Relaxed structures from a DFT study of interstitial H in amorphous In-Sn oxide (In:Sn = 9:1)

They can include metastable forms and reference structures, such as a clean host or a free molecule. Learned potentials proposed many of the starting structures, and made any amorphous part.

A periodic cell (HIn54O93Sn6, charge +1), relaxed in HSE06:
154
Lattice="12.6583 0 0 0 12.6583 0 0 0 12.6583" pbc="T T T"
O 9.77 3.534 0.039
O 2.605 0.073 0.079
O 12.506 1.655 0.094
O 6.485 8.888 0.112
O 10.066 9.362 0.051
In 8.041 10.4 0.107
O 3.825 10.174 0.169
O 11.253 6.495 0.3
O 3.13 3.103 0.511
Sn 5.129 3.059 0.629
O 8.962 12.203 0.654
O 5.478 1.111 0.942
O 3.828 6.261 0.932
In 9.402 7.595 1.036
In 11.102 0.359 1.118
O 7.317 3.087 1.092
In 7.556 0.965 1.164
In 4.309 12.03 1.157
In 2.228 4.882 1.262
In 11.989 9.593 1.34
In 1.796 1.511 1.469
In 2.643 8.132 1.474
O 1.388 9.848 1.488
O 1.064 6.629 1.845
In 9.324 3.746 2.023
O 6.647 6.8 1.978
O 11.626 4.109 2.091
O 8.298 9.161 2.077
O 5.928 11.151 2.118
In 6.066 9.026 2.198
O 9.795 1.628 2.315
Sn 11.812 6.142 2.308
O 11.328 11.296 2.263
O 9.594 5.925 2.358
O 5.046 3.973 2.511
O 11.136 8.109 2.525
O 3.131 0.323 2.65
O 0.074 0.957 2.73
O 1.635 3.336 2.68
In 4.757 6.146 2.828
O 4.207 8.283 2.859
O 7.053 1.066 3.298
H 1.856 11.137 3.48
In 7.963 6.239 3.642
In 12.396 2.776 3.733
O 2.878 5.739 3.739
In 6.32 2.945 3.836
O 8.174 4.086 3.774
In 8.754 9.681 4.029
In 6.325 11.823 4.037
In 9.213 0.745 4.086
In 12.103 11.775 4.099
O 12.27 6.22 4.287
O 6.559 9.513 4.29
O 1.57 11.48 4.347
In 2.885 3.784 4.399
O 6.06 6.169 4.455
O 8.329 11.62 4.47
In 3.245 0.381 4.65
O 4.314 2.269 4.647
O 0.638 8.727 4.63
In 1.665 6.957 4.849
O 9.037 7.683 4.796
In 11.296 8.032 4.765
O 10.676 10.089 4.838
O 11.242 0.771 4.995
O 11.036 3.829 4.968
O 4.665 11.62 5.231
O 1.156 3.146 5.377
O 8.449 1.8 5.586
In 9.136 3.73 5.739
In 5.179 9.018 5.677
O 6.391 3.587 5.904
In 1.458 10.015 5.944
O 3.141 8.587 5.984
O 3.97 4.895 6.149
Sn 5.92 5.516 6.304
In 12.468 4.406 6.496
O 8.149 5.482 6.506
O 12.408 11.34 6.468
O 3.108 0.917 6.687
In 4.89 2.392 6.72
O 1.155 6.2 6.731
O 6.245 7.505 6.803
O 10.93 8.077 6.923
Sn 11.54 0.638 7.02
In 8.746 7.509 6.955
In 10.57 10.284 7.044
O 6.071 0.736 7.13
O 8.609 9.601 7.347
O 9.842 12.359 7.32
O 11.734 2.545 7.37
In 8.13 1.064 7.488
O 2.534 10.991 7.526
In 4.495 12.014 7.493
O 4.995 9.952 7.553
O 8.977 3.038 7.806
In 2.875 5.313 7.84
In 1.879 2.02 7.996
O 11.266 5.328 7.992
O 1.086 8.955 7.997
Sn 3.195 9.099 8.116
O 1.286 3.984 8.174
O 0.407 0.474 8.34
O 3.851 3.003 8.35
In 12.4 7.159 8.252
O 5.83 5.28 8.364
O 3.741 7.199 8.468
In 7.842 4.614 8.58
In 0.761 11.058 8.725
O 8.153 6.854 8.912
In 5.999 7.391 8.949
In 10.72 3.403 9.031
In 7.768 10.516 8.962
O 11.437 10.482 9.058
O 7.754 12.581 9.23
O 4.482 12.462 9.58
O 6.463 9.238 9.727
O 10.631 1.327 9.786
O 6.898 3.131 9.763
O 0.968 6.509 9.893
In 4.947 3.798 10.015
O 3.247 5.028 10.078
O 3.293 9.365 10.121
O 1.689 2.018 10.179
O 9.241 4.587 10.182
O 11.069 7.862 10.238
In 1.302 4.239 10.32
In 9.483 6.612 10.515
In 6.201 0.599 10.582
O 12.066 3.487 10.561
In 3.115 7.103 10.588
O 1.367 11.794 10.575
In 12.508 0.935 10.679
O 9.019 10.62 10.657
In 9.361 0.122 10.861
In 3.112 0.709 10.859
O 5.169 7.233 10.913
Sn 10.921 9.943 10.919
O 4.772 2.059 11.233
In 5.186 9.742 11.279
O 7.884 1.366 11.642
In 7.969 3.494 11.632
In 0.132 7.127 11.734
O 6.373 11.475 11.734
O 11.231 12.008 11.684
O 12.59 9.418 11.889
O 5.898 4.511 12.005
In 1.905 10.318 12.018
O 2.046 7.934 12.119
O 8.302 6.661 12.174
O 0.877 4.921 12.296
In 11.798 3.713 12.605
In 6.216 6.613 12.568

A periodic cell (HIn54O93Sn6, charge +1), relaxed in r2SCAN:
154
Lattice="12.6583 0 0 0 12.6583 0 0 0 12.6583" pbc="T T T"
O 2.698 0.058 0.037
O 12.565 1.704 0.039
O 9.772 3.449 0.048
O 6.505 8.923 0.114
O 10.058 9.336 0.069
O 3.802 10.034 0.225
In 8.046 10.392 0.192
O 11.213 6.414 0.281
O 3.109 3.182 0.48
Sn 5.112 3.101 0.626
O 8.932 12.22 0.606
O 3.89 6.327 0.902
In 4.55 11.976 0.866
In 9.385 7.556 1.045
In 11.134 0.382 1.067
O 5.438 1.2 1.133
O 7.303 3.144 1.131
In 7.556 1.002 1.197
In 1.803 1.572 1.305
In 2.23 4.96 1.304
In 11.977 9.598 1.341
O 1.364 9.938 1.447
In 2.691 8.257 1.462
O 1.037 6.713 1.775
In 9.349 3.736 2.046
O 6.665 6.816 1.985
O 11.655 4.089 2.091
O 8.32 9.148 2.098
O 6.054 11.162 2.084
In 6.09 9.021 2.229
O 11.243 11.306 2.239
O 9.812 1.607 2.303
Sn 11.823 6.133 2.329
O 9.612 5.9 2.383
O 4.995 3.995 2.539
O 11.127 8.096 2.52
O 3.104 0.075 2.573
O 0.137 0.932 2.613
H 2.468 11.992 2.58
O 1.655 3.291 2.667
In 4.755 6.169 2.839
O 4.212 8.31 2.933
O 7.105 1.052 3.323
O 2.816 5.728 3.628
In 12.428 2.724 3.724
In 7.976 6.237 3.667
In 6.322 2.925 3.804
O 8.168 4.082 3.785
In 12.261 11.819 3.947
In 9.274 0.699 4.095
In 8.793 9.69 4.052
In 6.329 11.825 4.052
O 12.32 6.219 4.307
O 6.583 9.52 4.298
In 2.913 3.778 4.372
O 6.058 6.212 4.458
O 8.333 11.614 4.54
O 1.559 11.688 4.525
O 4.281 2.171 4.585
O 0.663 8.766 4.589
In 3.166 0.331 4.693
O 9.065 7.679 4.801
In 11.338 8.05 4.772
O 10.727 10.111 4.829
O 11.334 0.776 4.928
O 11.056 3.846 4.902
In 1.735 7.009 4.868
O 4.643 11.57 5.218
O 1.194 3.107 5.397
O 8.493 1.804 5.567
In 5.153 8.995 5.636
In 9.172 3.734 5.732
O 6.338 3.569 5.876
In 1.486 10.121 5.861
O 3.109 8.563 5.958
O 3.93 4.986 6.055
Sn 5.905 5.513 6.294
In 12.472 4.442 6.448
O 8.126 5.469 6.485
O 12.391 11.322 6.628
O 3.152 0.92 6.746
In 4.889 2.323 6.701
O 1.159 6.217 6.728
O 6.253 7.506 6.792
O 10.924 8.077 6.927
Sn 11.56 0.627 6.974
In 8.752 7.492 6.954
In 10.56 10.284 7.029
O 6.11 0.678 7.067
O 11.693 2.559 7.307
O 8.589 9.6 7.313
O 9.831 12.374 7.276
In 8.152 1.064 7.474
O 2.532 10.99 7.537
In 4.512 11.957 7.462
O 4.981 9.885 7.553
O 8.957 3.054 7.796
In 2.883 5.293 7.823
In 1.855 2.058 7.95
O 11.22 5.337 7.954
O 1.048 8.95 8.021
Sn 3.137 9.086 8.102
O 1.239 4.014 8.169
O 3.836 3.109 8.275
In 12.385 7.167 8.264
O 0.384 0.531 8.378
O 5.801 5.287 8.369
O 3.729 7.196 8.467
In 7.809 4.606 8.579
In 0.7 11.059 8.692
O 8.132 6.849 8.915
In 5.986 7.437 8.924
In 7.801 10.539 8.939
In 10.71 3.416 8.999
O 11.353 10.514 9.089
O 7.761 12.601 9.252
O 4.498 12.53 9.495
O 6.863 3.058 9.734
O 6.491 9.278 9.741
O 10.569 1.36 9.79
O 0.955 6.508 9.906
In 4.926 3.798 10.003
O 3.248 5.039 10.093
O 3.26 9.394 10.123
O 1.707 2.062 10.158
O 9.209 4.572 10.191
O 11.046 7.858 10.227
In 1.303 4.253 10.324
In 6.183 0.685 10.518
O 12.053 3.503 10.541
In 9.463 6.606 10.528
O 1.361 11.811 10.546
In 12.488 0.984 10.619
In 3.088 7.106 10.587
O 8.945 10.638 10.729
In 3.085 0.676 10.774
In 9.334 0.15 10.915
O 5.154 7.304 10.909
Sn 10.876 9.933 10.93
O 4.732 2.072 11.269
In 5.158 9.691 11.266
In 7.958 3.52 11.647
O 7.82 1.391 11.684
O 11.235 12.042 11.695
In 0.125 7.121 11.772
O 6.052 11.609 11.844
O 12.566 9.409 11.87
O 5.899 4.526 11.972
In 1.891 10.309 11.968
O 2.036 7.952 12.124
O 8.267 6.609 12.189
O 0.894 4.944 12.304
In 11.786 3.775 12.588
In 6.165 6.62 12.579

A periodic cell (HIn54O93Sn6, charge +1), relaxed in HSE06:
154
Lattice="12.6583 0 0 0 12.6583 0 0 0 12.6583" pbc="T T T"
O 12.533 1.678 0.045
O 9.781 3.478 0.043
O 2.702 0.097 0.057
O 6.512 8.954 0.112
O 10.062 9.375 0.101
O 3.787 10.052 0.185
In 8.066 10.385 0.228
O 11.238 6.469 0.297
O 3.13 3.176 0.461
Sn 5.127 3.104 0.618
O 8.904 12.201 0.7
In 4.546 11.981 0.842
O 3.862 6.308 0.91
In 11.06 0.385 1.02
In 9.406 7.577 1.049
O 5.44 1.203 1.11
O 7.325 3.122 1.078
In 7.535 0.998 1.191
In 2.232 4.958 1.243
In 1.828 1.611 1.306
In 2.675 8.222 1.444
In 11.989 9.612 1.353
O 1.371 9.9 1.429
O 1.068 6.687 1.8
In 9.351 3.741 2.031
O 6.637 6.816 1.971
O 11.655 4.131 2.068
O 8.306 9.127 2.124
O 6.011 11.155 2.082
In 6.076 9.023 2.22
O 11.364 11.371 2.223
O 9.841 1.619 2.312
Sn 11.837 6.167 2.307
O 9.604 5.911 2.361
O 5.035 3.996 2.511
O 11.137 8.116 2.514
O 3.119 0.116 2.584
O 0.196 1.062 2.638
O 1.691 3.372 2.632
H 2.509 12.019 2.587
In 4.746 6.174 2.833
O 4.21 8.305 2.873
O 7.093 1.075 3.314
In 7.964 6.223 3.634
In 12.449 2.855 3.685
O 2.862 5.78 3.724
In 6.319 2.938 3.808
O 8.178 4.075 3.767
In 12.402 12.008 3.848
In 6.324 11.839 4.019
In 9.289 0.68 4.081
In 8.735 9.655 4.095
O 12.301 6.248 4.278
O 6.54 9.516 4.302
In 2.91 3.818 4.375
O 6.063 6.152 4.445
O 8.313 11.612 4.475
O 4.263 2.217 4.595
O 0.639 8.767 4.648
O 1.605 11.707 4.554
In 3.203 0.362 4.697
O 9.021 7.632 4.812
In 11.311 8.048 4.773
O 11.319 0.72 4.948
O 11.051 3.855 4.924
In 1.702 7.024 4.884
O 10.629 10.032 4.886
O 4.679 11.64 5.226
O 1.172 3.174 5.332
O 8.531 1.781 5.559
In 9.165 3.716 5.728
In 5.152 8.997 5.669
O 6.359 3.556 5.869
In 1.457 10.142 5.881
O 3.107 8.594 5.968
O 3.97 4.905 6.112
Sn 5.925 5.496 6.293
In 12.477 4.393 6.476
O 8.129 5.444 6.514
O 3.151 0.942 6.744
In 4.881 2.359 6.706
O 1.169 6.189 6.731
O 12.382 11.298 6.67
O 6.219 7.484 6.791
O 10.92 8.035 6.946
Sn 11.56 0.596 6.98
In 8.768 7.465 6.96
In 10.552 10.261 7.037
O 6.094 0.724 7.11
O 11.678 2.523 7.302
O 9.833 12.362 7.304
In 8.145 1.043 7.449
O 8.595 9.564 7.351
O 4.963 9.92 7.545
In 4.501 11.985 7.465
O 2.517 10.993 7.551
O 8.945 3.03 7.798
In 2.892 5.284 7.828
In 1.899 2.015 8.024
O 11.258 5.303 7.967
O 1.055 8.942 8.037
Sn 3.135 9.095 8.096
O 1.276 3.97 8.157
In 12.412 7.141 8.224
O 3.86 3.067 8.325
O 0.388 0.522 8.385
O 5.814 5.272 8.367
O 3.723 7.2 8.463
In 7.811 4.585 8.583
In 0.689 11.047 8.71
O 8.122 6.84 8.911
In 5.976 7.409 8.925
In 10.708 3.395 8.988
In 7.792 10.5 8.956
O 11.346 10.494 9.112
O 7.743 12.564 9.23
O 4.474 12.557 9.492
O 6.45 9.263 9.719
O 10.59 1.355 9.786
O 6.871 3.078 9.77
O 0.933 6.499 9.89
In 4.928 3.8 10.023
O 3.236 5.041 10.08
O 3.265 9.373 10.113
O 1.701 2.047 10.194
O 9.211 4.57 10.184
In 1.284 4.262 10.302
O 11.012 7.859 10.278
In 6.179 0.67 10.509
O 12.052 3.492 10.529
In 9.439 6.599 10.519
In 12.489 0.967 10.626
In 3.092 7.108 10.572
O 1.352 11.794 10.566
O 8.931 10.624 10.742
In 9.33 0.127 10.824
In 3.098 0.684 10.804
O 5.155 7.285 10.918
Sn 10.86 9.922 10.945
O 4.757 2.071 11.267
In 5.159 9.693 11.265
In 7.975 3.473 11.632
O 7.853 1.338 11.659
In 0.099 7.139 11.728
O 11.181 12.048 11.686
O 6.007 11.622 11.824
O 12.551 9.417 11.879
O 5.896 4.531 11.982
In 1.884 10.273 11.954
O 2.018 7.928 12.1
O 8.278 6.669 12.19
O 0.872 4.931 12.282
In 11.793 3.746 12.575
In 6.189 6.618 12.571

A periodic cell (HIn54O93Sn6, charge +1), relaxed in r2SCAN:
154
Lattice="12.6583 0 0 0 12.6583 0 0 0 12.6583" pbc="T T T"
O 12.595 1.656 0.113
O 9.833 3.42 0.052
O 6.507 8.91 0.141
O 10.035 9.363 0.073
In 8.011 10.453 0.221
O 11.226 6.528 0.31
O 3.792 10.006 0.303
Sn 5.068 3.119 0.604
O 3.045 3.212 0.683
O 8.977 12.272 0.731
O 3.928 6.358 0.896
O 5.447 1.214 0.983
In 9.355 7.557 1.027
In 4.486 11.968 1.015
In 11.175 0.212 1.058
In 7.479 0.964 1.118
O 7.414 3.102 1.139
In 2.244 5.081 1.268
In 1.943 1.41 1.369
In 11.894 9.599 1.351
In 2.692 8.354 1.479
O 1.28 10.003 1.45
O 1.064 6.787 1.823
In 9.384 3.737 2.033
O 6.668 6.815 2.001
H 0.963 11.81 1.97
O 11.719 4.163 2.094
O 8.32 9.139 2.078
O 6.139 11.164 2.064
O 0.479 12.649 2.158
Sn 11.827 6.186 2.323
In 6.095 8.999 2.254
O 9.611 5.902 2.365
O 10.998 11.192 2.4
O 3.345 0.273 2.524
O 10.393 1.732 2.524
O 5.103 4.011 2.473
O 11.103 8.114 2.587
O 1.429 2.79 2.928
In 4.751 6.13 2.853
O 4.195 8.273 2.974
O 7.206 1.062 3.269
O 2.756 5.532 3.532
In 7.991 6.229 3.67
In 12.185 2.684 3.768
In 6.346 2.925 3.782
O 8.203 4.068 3.781
In 9.355 0.673 4.006
In 8.864 9.682 3.992
In 12.215 11.529 4.08
In 6.397 11.824 4.05
O 12.351 6.196 4.299
O 6.632 9.51 4.297
In 2.81 3.628 4.404
In 3.196 0.241 4.54
O 6.071 6.197 4.454
O 8.409 11.609 4.507
O 4.349 2.207 4.557
O 0.68 8.727 4.615
O 1.552 11.622 4.562
O 11.537 0.764 4.84
In 1.758 6.943 4.824
O 9.078 7.673 4.811
In 11.355 7.987 4.844
O 10.739 10.047 4.907
O 11.038 3.927 4.969
O 4.691 11.494 5.177
O 8.635 1.766 5.524
In 5.182 9.038 5.648
O 1.258 3.075 5.68
In 9.138 3.736 5.756
O 6.376 3.576 5.879
In 1.568 10.063 5.883
O 3.906 5.104 6.018
O 3.155 8.54 5.986
Sn 5.893 5.519 6.296
In 12.468 4.467 6.514
O 8.123 5.476 6.504
O 3.201 0.891 6.633
In 4.919 2.288 6.647
O 12.39 11.284 6.607
O 1.147 6.245 6.718
O 6.265 7.513 6.807
O 6.165 0.643 6.95
Sn 11.62 0.641 6.92
In 8.707 7.51 6.961
O 10.909 8.061 6.974
In 10.55 10.277 7.086
O 9.889 12.386 7.212
O 11.635 2.574 7.289
In 8.189 1.029 7.414
O 8.577 9.611 7.363
In 4.527 11.973 7.407
O 5.019 9.907 7.581
O 2.567 10.993 7.565
In 1.861 2.127 7.776
O 8.93 3.03 7.808
In 2.879 5.324 7.812
O 11.226 5.345 8.031
O 1.077 8.964 8.043
O 3.843 3.133 8.187
O 1.236 4.074 8.227
Sn 3.175 9.111 8.156
O 0.458 0.564 8.274
In 12.399 7.186 8.288
O 5.795 5.282 8.374
O 3.731 7.214 8.515
In 7.799 4.589 8.59
In 0.7 11.09 8.655
O 8.122 6.833 8.929
In 10.711 3.399 9.019
In 5.984 7.423 8.951
In 7.733 10.545 8.967
O 11.356 10.535 9.101
O 7.762 12.614 9.217
O 4.553 12.573 9.448
O 10.637 1.325 9.745
O 6.85 3.052 9.767
O 6.48 9.253 9.792
O 0.966 6.535 9.928
In 4.912 3.797 9.959
O 1.727 2.071 10.104
O 3.252 5.039 10.117
O 9.212 4.549 10.198
O 11.036 7.872 10.238
O 3.276 9.439 10.179
In 1.306 4.246 10.334
In 6.186 0.709 10.536
In 9.47 6.589 10.517
O 1.319 11.845 10.51
In 12.538 1.023 10.632
O 12.069 3.444 10.577
In 3.089 7.107 10.629
In 3.087 0.666 10.698
O 8.932 10.668 10.741
In 9.365 0.153 10.836
O 5.152 7.286 10.931
Sn 10.863 9.943 10.933
O 4.667 2.115 11.257
In 5.161 9.697 11.328
O 7.868 1.37 11.645
In 7.986 3.516 11.675
O 11.219 12.023 11.697
In 0.115 7.177 11.757
O 12.561 9.442 11.873
O 6.12 11.6 11.864
O 5.912 4.511 11.999
In 1.888 10.38 11.979
O 8.266 6.574 12.18
O 2.031 7.97 12.155
O 0.887 4.97 12.317
In 11.861 3.68 12.644
In 6.162 6.611 12.599
O 2.739 12.611 12.597

A periodic cell (HIn54O93Sn6, charge +1), relaxed in HSE06:
154
Lattice="12.6583 0 0 0 12.6583 0 0 0 12.6583" pbc="T T T"
O 9.834 3.499 0.021
O 12.545 1.639 0.105
O 10.026 9.403 0.07
O 6.489 8.924 0.166
In 7.991 10.469 0.209
O 11.264 6.619 0.311
O 3.754 10.027 0.269
Sn 5.06 3.117 0.607
O 3.042 3.197 0.769
O 8.944 12.245 0.831
O 3.928 6.324 0.908
O 5.453 1.21 0.963
In 9.338 7.606 1.008
In 4.468 11.975 1.026
In 11.147 0.183 1.053
In 7.479 0.968 1.111
O 7.451 3.077 1.099
In 2.249 5.102 1.238
In 11.881 9.599 1.332
In 1.944 1.389 1.417
In 2.692 8.361 1.448
O 1.264 9.979 1.421
In 9.357 3.762 1.989
O 6.654 6.821 2.003
H 0.941 11.785 1.953
O 11.69 4.179 2.059
O 1.099 6.749 2.057
O 8.305 9.152 2.081
O 6.075 11.148 2.082
O 0.48 12.632 2.134
O 9.58 5.93 2.311
Sn 11.765 6.2 2.274
In 6.081 8.993 2.27
O 5.18 4.012 2.448
O 11.043 11.187 2.41
O 10.377 1.727 2.511
O 3.346 0.255 2.56
O 11.092 8.136 2.573
In 4.752 6.115 2.861
O 4.178 8.245 2.907
O 1.363 2.694 2.996
O 7.2 1.079 3.263
O 2.795 5.402 3.534
In 7.986 6.239 3.65
In 12.09 2.646 3.693
In 6.359 2.936 3.793
O 8.23 4.084 3.763
In 9.339 0.678 3.997
In 8.847 9.695 3.986
In 6.398 11.843 4.02
In 12.226 11.515 4.109
O 12.149 6.172 4.261
O 6.634 9.517 4.301
In 2.79 3.525 4.405
O 4.373 2.192 4.547
O 6.083 6.18 4.452
In 1.531 6.771 4.532
O 8.398 11.62 4.482
In 3.201 0.174 4.572
O 0.677 8.645 4.649
O 1.564 11.532 4.582
O 11.526 0.738 4.838
O 9.049 7.685 4.806
In 11.305 8.012 4.833
O 10.716 10.055 4.914
O 11.058 3.844 4.996
O 4.755 11.525 5.214
O 8.655 1.767 5.521
In 9.137 3.738 5.746
O 1.332 3.047 5.769
In 5.28 9.153 5.761
O 6.411 3.584 5.866
In 1.595 9.972 5.908
O 3.981 5.013 6.073
O 3.291 8.695 6.102
Sn 5.925 5.528 6.297
In 12.492 4.396 6.519
O 8.142 5.479 6.507
O 3.218 0.9 6.615
In 4.916 2.344 6.632
O 1.159 6.203 6.565
O 12.381 11.282 6.605
O 6.283 7.524 6.836
Sn 11.637 0.638 6.913
O 6.155 0.72 7.009
In 8.699 7.523 6.959
O 10.906 8.069 6.965
In 10.548 10.292 7.107
O 9.905 12.412 7.242
O 11.654 2.556 7.322
In 8.186 1.035 7.402
O 8.586 9.616 7.389
In 4.532 12.048 7.454
O 2.595 11.016 7.607
O 5.134 10.03 7.688
In 1.888 2.14 7.786
O 8.94 3.031 7.804
In 2.872 5.379 7.756
O 11.281 5.34 7.99
O 1.119 8.968 7.99
O 0.487 0.566 8.244
O 3.866 3.066 8.234
O 1.287 4.11 8.233
In 12.463 7.164 8.159
Sn 3.245 9.161 8.17
O 5.824 5.275 8.371
O 3.74 7.234 8.522
In 7.812 4.582 8.586
In 0.721 11.104 8.637
O 8.126 6.828 8.914
In 10.723 3.418 9.015
In 5.991 7.383 8.984
In 7.656 10.522 8.959
O 11.388 10.536 9.104
O 7.735 12.591 9.194
O 4.539 12.595 9.505
O 10.667 1.354 9.768
O 6.86 3.086 9.801
O 0.953 6.566 9.869
O 6.507 9.19 9.853
In 4.911 3.804 9.958
O 1.7 2.082 10.125
O 3.253 5.051 10.118
O 9.22 4.569 10.179
O 3.279 9.415 10.196
In 1.309 4.276 10.324
O 10.988 7.898 10.28
In 9.437 6.607 10.507
O 1.308 11.862 10.514
In 6.185 0.693 10.563
In 12.541 1.014 10.643
O 12.073 3.507 10.565
In 3.081 7.113 10.619
In 9.365 0.138 10.739
In 3.083 0.718 10.724
O 8.923 10.673 10.709
Sn 10.845 9.96 10.925
O 5.137 7.262 10.956
O 4.675 2.139 11.274
In 5.16 9.682 11.345
O 7.9 1.328 11.624
In 0.061 7.233 11.646
In 7.994 3.486 11.651
O 11.169 12.023 11.694
O 12.557 9.469 11.848
O 6.129 11.581 11.866
O 5.913 4.505 12.027
In 1.865 10.42 11.983
O 8.257 6.63 12.172
O 1.99 7.88 12.177
O 0.877 4.978 12.329
In 11.866 3.661 12.625
In 6.16 6.597 12.611
O 2.739 12.643 12.61

A periodic cell (HIn54O93Sn6, charge -1), relaxed in r2SCAN:
154
Lattice="12.6583 0 0 0 12.6583 0 0 0 12.6583" pbc="T T T"
O 9.768 3.478 0.061
O 6.331 8.927 0.139
O 9.99 9.328 0.126
In 7.909 10.393 0.167
O 11.197 6.428 0.332
O 3.577 10.136 0.258
O 3.148 3.266 0.448
Sn 5.149 3.12 0.64
O 8.889 12.152 0.634
H 0.596 11.972 0.701
O 3.898 6.348 0.937
In 11.203 0.362 1.045
In 4.454 12.042 0.994
O 5.467 1.212 1.079
O 7.327 3.139 1.141
In 9.327 7.518 1.069
In 1.883 1.691 1.236
In 7.597 0.988 1.26
In 2.219 5.012 1.31
In 2.67 8.276 1.451
In 11.782 9.592 1.457
O 1.239 9.841 1.816
O 1.01 6.711 1.851
O 6.654 6.806 2
In 9.38 3.67 2.079
O 11.655 4.065 2.116
O 8.255 9.121 2.095
O 5.979 11.156 2.116
O 9.812 1.533 2.279
In 6.057 9.025 2.268
O 9.583 5.844 2.375
Sn 11.791 6.109 2.375
O 11.424 11.396 2.378
O 2.928 0.141 2.504
O 0.209 1.107 2.457
O 5.017 4.014 2.538
O 11.021 8.049 2.601
O 1.694 3.386 2.688
In 0.881 11.761 2.794
In 4.747 6.182 2.867
O 4.184 8.325 2.95
O 7.029 1.063 3.319
O 2.84 5.781 3.704
In 7.957 6.174 3.663
In 12.46 2.687 3.798
In 6.32 2.917 3.816
O 8.171 4.043 3.801
In 9.655 0.492 4.116
In 8.744 9.597 4.078
In 6.389 11.866 4.064
O 12.303 6.22 4.35
O 6.579 9.508 4.328
In 2.927 3.81 4.392
O 8.394 11.591 4.37
O 6.05 6.159 4.478
In 3.264 0.351 4.579
O 4.314 2.219 4.589
O 0.599 8.776 4.651
O 1.558 11.863 4.702
O 8.998 7.566 4.84
O 11.573 0.892 4.864
O 11.055 3.884 4.91
In 1.717 7.064 4.882
In 11.29 8.007 4.867
O 10.533 9.929 5.013
O 4.68 11.563 5.183
O 1.235 3.123 5.449
O 8.651 1.675 5.464
In 5.129 8.993 5.637
In 9.169 3.65 5.721
O 6.399 3.526 5.91
O 3.08 8.597 5.937
In 1.339 10.213 5.866
O 3.973 4.917 6.088
Sn 5.935 5.479 6.323
In 12.459 4.456 6.457
O 8.127 5.42 6.54
O 3.193 0.931 6.7
In 4.911 2.311 6.717
O 1.159 6.231 6.734
Sn 11.676 0.591 6.836
O 6.242 7.487 6.808
O 12.353 11.231 6.769
O 6.147 0.644 7.001
In 8.704 7.478 6.986
O 10.867 8.018 7.041
In 10.503 10.258 7.114
O 9.909 12.386 7.208
O 11.723 2.538 7.306
In 8.199 0.993 7.387
O 8.524 9.586 7.402
In 4.492 11.955 7.41
O 4.982 9.891 7.536
O 2.507 10.986 7.541
O 8.938 2.994 7.777
In 2.89 5.296 7.818
In 1.841 2.087 7.858
O 11.216 5.32 7.974
O 1.029 8.93 8.058
Sn 3.114 9.083 8.053
O 1.246 4.042 8.159
O 0.433 0.532 8.314
O 3.849 3.075 8.297
In 12.386 7.151 8.286
O 5.801 5.272 8.391
O 3.721 7.188 8.419
In 7.819 4.575 8.587
In 0.681 11.03 8.739
In 10.709 3.385 8.971
O 8.099 6.85 8.952
In 5.944 7.432 8.952
In 7.703 10.518 9.008
O 11.331 10.483 9.18
O 7.771 12.595 9.24
O 4.544 12.514 9.455
O 10.564 1.383 9.832
O 6.872 3.075 9.769
O 6.393 9.27 9.818
O 0.928 6.521 9.933
In 4.928 3.831 10.012
O 1.693 2.109 10.103
O 3.235 5.062 10.078
O 3.26 9.342 10.06
O 9.214 4.568 10.19
In 1.293 4.278 10.318
O 11.05 7.861 10.347
O 12.026 3.599 10.52
In 9.452 6.601 10.539
O 1.319 11.911 10.531
In 3.115 0.746 10.645
In 6.193 0.672 10.552
In 12.497 1.009 10.57
In 3.024 7.158 10.56
O 8.895 10.604 10.767
In 9.323 0.132 10.91
O 5.094 7.248 10.907
Sn 10.855 9.94 11.023
O 4.747 2.09 11.234
In 4.987 9.742 11.291
O 7.832 1.372 11.707
In 7.967 3.508 11.659
O 11.177 12.029 11.687
In 0.101 7.147 11.819
O 6.011 11.579 11.861
O 5.909 4.537 11.989
O 12.55 9.472 12.05
O 8.216 6.653 12.177
O 2.005 7.873 12.181
O 0.884 4.948 12.321
In 1.636 10.793 12.324
O 2.796 0.194 12.581
O 12.554 1.749 12.603
In 11.78 3.779 12.584
In 6.107 6.64 12.591
